Relaxed structures: I41/a CaWO4(001) on R-3m BaTiF6(10-10)

2 cells of CaWO4(001) on 1 of BaTiF6(10-10), with [1-10] along [0001]; the film is strained by −0.5% and −2.8% in the plane and +1.3% along its normal. The learned potential PET-MAD placed the film on the substrate, for up to three pairs of terminations. DFT then relaxed up to 6 Å on each side of the interface, with the rest of the substrate held and the rest of the film rigid, and the same atoms of each slab alone.

The interface (9 Ba, 14 Ca, 54 F, 56 O, 9 Ti and 14 W atoms), relaxed in r2SCAN+rVV10:
156
Lattice="7.1765 0 0 0 7.3458 0 0 0 53.76" pbc="T T F"
F 4.718 0.002 6.832
F 7.165 1.252 7.489
F 0.005 6.113 7.49
Ti 6.004 0.004 8.159
Ba 2.388 0.004 8.442
F 4.875 1.337 8.976
F 7.14 3.68 9
F 4.883 6.009 8.977
F 2.309 2.408 9.529
F 2.312 4.944 9.532
F 7.057 0.005 9.756
Ti 1.176 3.676 10.353
Ba 4.8 3.675 10.412
F 2.444 0.002 11.077
F 0.134 2.379 11.192
F 0.132 4.972 11.192
F 4.696 1.285 11.802
F 2.383 3.676 11.808
F 4.697 6.062 11.801
Ba 7.161 0.002 12.494
Ti 3.585 0 12.575
F 4.849 3.673 13.184
F 2.457 1.294 13.304
F 2.457 6.052 13.304
F 7.111 2.379 13.931
F 7.111 4.967 13.931
F 4.719 0 14.051
Ba 2.392 3.673 14.678
Ti 5.981 3.673 14.678
F 0.065 0 15.304
F 4.849 2.379 15.425
F 4.849 4.967 15.425
F 2.327 1.294 16.051
F 2.327 6.052 16.051
F 7.111 3.673 16.172
Ti 1.196 0 16.798
Ba 4.784 0 16.798
F 2.457 3.673 17.425
F 0.065 1.294 17.545
F 0.065 6.052 17.545
F 4.719 2.379 18.172
F 4.719 4.967 18.172
F 2.327 0 18.292
Ba 0 3.673 18.919
Ti 3.588 3.673 18.919
F 4.849 0 19.546
F 2.457 2.379 19.666
F 2.457 4.967 19.666
F 7.111 1.294 20.292
F 7.111 6.052 20.292
F 4.719 3.673 20.413
Ti 5.983 0.01 21.028
Ba 2.392 7.306 21.076
F 4.844 1.286 21.782
F 0.013 3.577 21.782
F 4.867 6.062 21.794
F 2.265 4.804 22.233
F 7.125 0.034 22.516
F 2.263 2.237 22.606
Ba 4.765 3.703 23.159
Ti 1.208 3.645 23.253
F 2.522 6.894 23.841
F 0.047 4.965 23.947
F 0.062 2.445 24.141
F 4.795 1.304 24.555
F 2.407 3.951 24.596
F 4.716 6.016 24.609
Ba 0.041 7.297 25.221
Ti 3.6 0.06 25.289
F 2.391 1.419 25.399
F 2.494 6.539 26.534
F 4.883 7.32 26.716
O 7.08 5.579 27.74
O 0.266 1.051 27.776
O 4.035 4.557 27.818
O 3.38 1.785 27.895
Ca 3.692 6.835 28.687
Ca 0.089 3.282 28.829
W 0.092 6.964 28.825
W 3.69 3.2 28.876
O 2.14 3.589 29.74
O 1.614 6.645 29.727
O 5.745 7.182 29.749
O 5.234 2.891 29.779
O 3.333 1.15 30.638
O 0.44 1.649 30.602
O 6.929 4.817 30.621
O 4.03 5.316 30.625
W 1.882 1.4 31.635
Ca 5.473 1.386 31.599
Ca 1.889 5.082 31.592
W 5.477 5.064 31.635
O 2.169 2.884 32.593
O 5.188 3.587 32.602
O 5.763 6.547 32.594
O 1.592 7.261 32.593
O 3.962 1.029 33.442
O 6.984 1.765 33.438
O 0.374 4.702 33.442
O 3.395 5.438 33.438
W 0.089 3.232 34.421
W 3.677 6.905 34.421
Ca 3.677 3.233 34.453
Ca 0.088 6.905 34.453
O 1.517 2.931 35.44
O 5.838 3.52 35.447
O 5.106 6.604 35.44
O 2.25 7.193 35.447
O 6.898 1.095 36.309
O 4.046 1.683 36.301
O 3.31 4.768 36.309
O 0.458 5.356 36.301
Ca 1.884 1.395 37.296
W 5.471 1.395 37.33
W 1.883 5.068 37.33
Ca 5.472 5.068 37.296
O 5.757 2.867 38.306
O 1.601 3.6 38.311
O 2.169 6.54 38.306
O 5.189 7.272 38.311
O 0.374 1.029 39.146
O 3.395 1.765 39.142
O 3.962 4.702 39.146
O 6.984 5.438 39.142
W 3.677 3.232 40.124
W 0.089 6.905 40.124
Ca 0.088 3.233 40.157
Ca 3.677 6.905 40.157
O 5.106 2.931 41.144
O 1.517 6.604 41.144
O 2.25 3.52 41.151
O 5.838 7.193 41.151
O 3.32 1.077 42.057
O 0.446 1.705 42.054
O 6.908 4.75 42.057
O 4.034 5.378 42.054
Ca 5.47 1.393 43.039
Ca 1.882 5.066 43.039
W 1.882 1.392 43.058
W 5.47 5.065 43.058
O 2.154 2.898 43.992
O 5.197 3.561 43.991
O 5.742 6.571 43.992
O 1.608 7.234 43.991
O 3.931 1.108 44.918
O 7.006 1.677 44.921
O 0.343 4.781 44.918
O 3.418 5.349 44.921
W 0.083 3.23 45.82
Ca 3.671 3.228 45.814
Ca 0.083 6.901 45.814
W 3.671 6.902 45.82
O 1.518 3.046 46.825
O 5.824 3.42 46.823
O 5.106 6.718 46.825
O 2.235 7.093 46.823

The strained slab of I41/a CaWO4(001) alone (14 Ca, 56 O and 14 W atoms), relaxed in r2SCAN+rVV10:
84
Lattice="7.1765 0 0 0 7.3458 0 0 0 33.6" pbc="T T F"
O 0.289 0.982 7.295
O 3.453 1.777 7.296
O 3.877 4.655 7.295
O 7.042 5.45 7.296
Ca 0.078 3.216 8.291
W 3.666 3.217 8.293
W 0.078 6.889 8.293
Ca 3.667 6.889 8.291
O 5.193 2.928 9.217
O 2.14 3.506 9.218
O 1.604 6.6 9.217
O 5.729 7.179 9.218
O 3.325 1.111 10.128
O 0.421 1.649 10.128
O 6.913 4.784 10.128
O 4.009 5.322 10.128
W 1.873 1.382 11.131
Ca 5.462 1.382 11.085
Ca 1.873 5.054 11.085
W 5.462 5.054 11.131
O 2.171 2.865 12.087
O 5.169 3.572 12.09
O 5.76 6.537 12.087
O 1.581 7.245 12.09
O 3.954 1.014 12.947
O 6.975 1.75 12.943
O 0.366 4.687 12.947
O 3.387 5.423 12.943
W 0.081 3.217 13.925
W 3.669 6.89 13.925
Ca 3.668 3.217 13.957
Ca 0.08 6.89 13.957
O 1.509 2.916 14.945
O 5.097 6.589 14.945
O 5.83 3.505 14.952
O 2.242 7.178 14.952
O 6.89 1.08 15.814
O 4.038 1.668 15.806
O 3.302 4.753 15.814
O 0.45 5.341 15.806
Ca 1.876 1.38 16.801
W 5.463 1.38 16.834
W 1.875 5.053 16.834
Ca 5.464 5.053 16.801
O 5.749 2.852 17.811
O 1.592 3.584 17.816
O 2.16 6.524 17.811
O 5.181 7.257 17.816
O 3.387 1.75 18.646
O 6.975 5.423 18.646
O 0.366 1.014 18.651
O 3.954 4.687 18.651
W 3.669 3.217 19.629
W 0.081 6.89 19.629
Ca 0.08 3.217 19.661
Ca 3.668 6.89 19.661
O 5.097 2.916 20.648
O 1.509 6.589 20.648
O 2.242 3.505 20.656
O 5.83 7.178 20.656
O 3.311 1.062 21.562
O 0.438 1.69 21.559
O 6.9 4.734 21.562
O 4.026 5.363 21.559
Ca 5.462 1.378 22.544
Ca 1.874 5.051 22.544
W 1.874 1.377 22.562
W 5.462 5.05 22.562
O 2.145 2.882 23.497
O 5.188 3.546 23.495
O 5.734 6.555 23.497
O 1.6 7.219 23.495
O 3.923 1.093 24.423
O 6.998 1.661 24.425
O 0.335 4.766 24.423
O 3.41 5.334 24.425
W 0.075 3.214 25.325
Ca 3.663 3.212 25.319
Ca 0.075 6.885 25.319
W 3.663 6.887 25.325
O 1.51 3.03 26.329
O 5.815 3.405 26.327
O 5.098 6.703 26.329
O 2.227 7.078 26.327
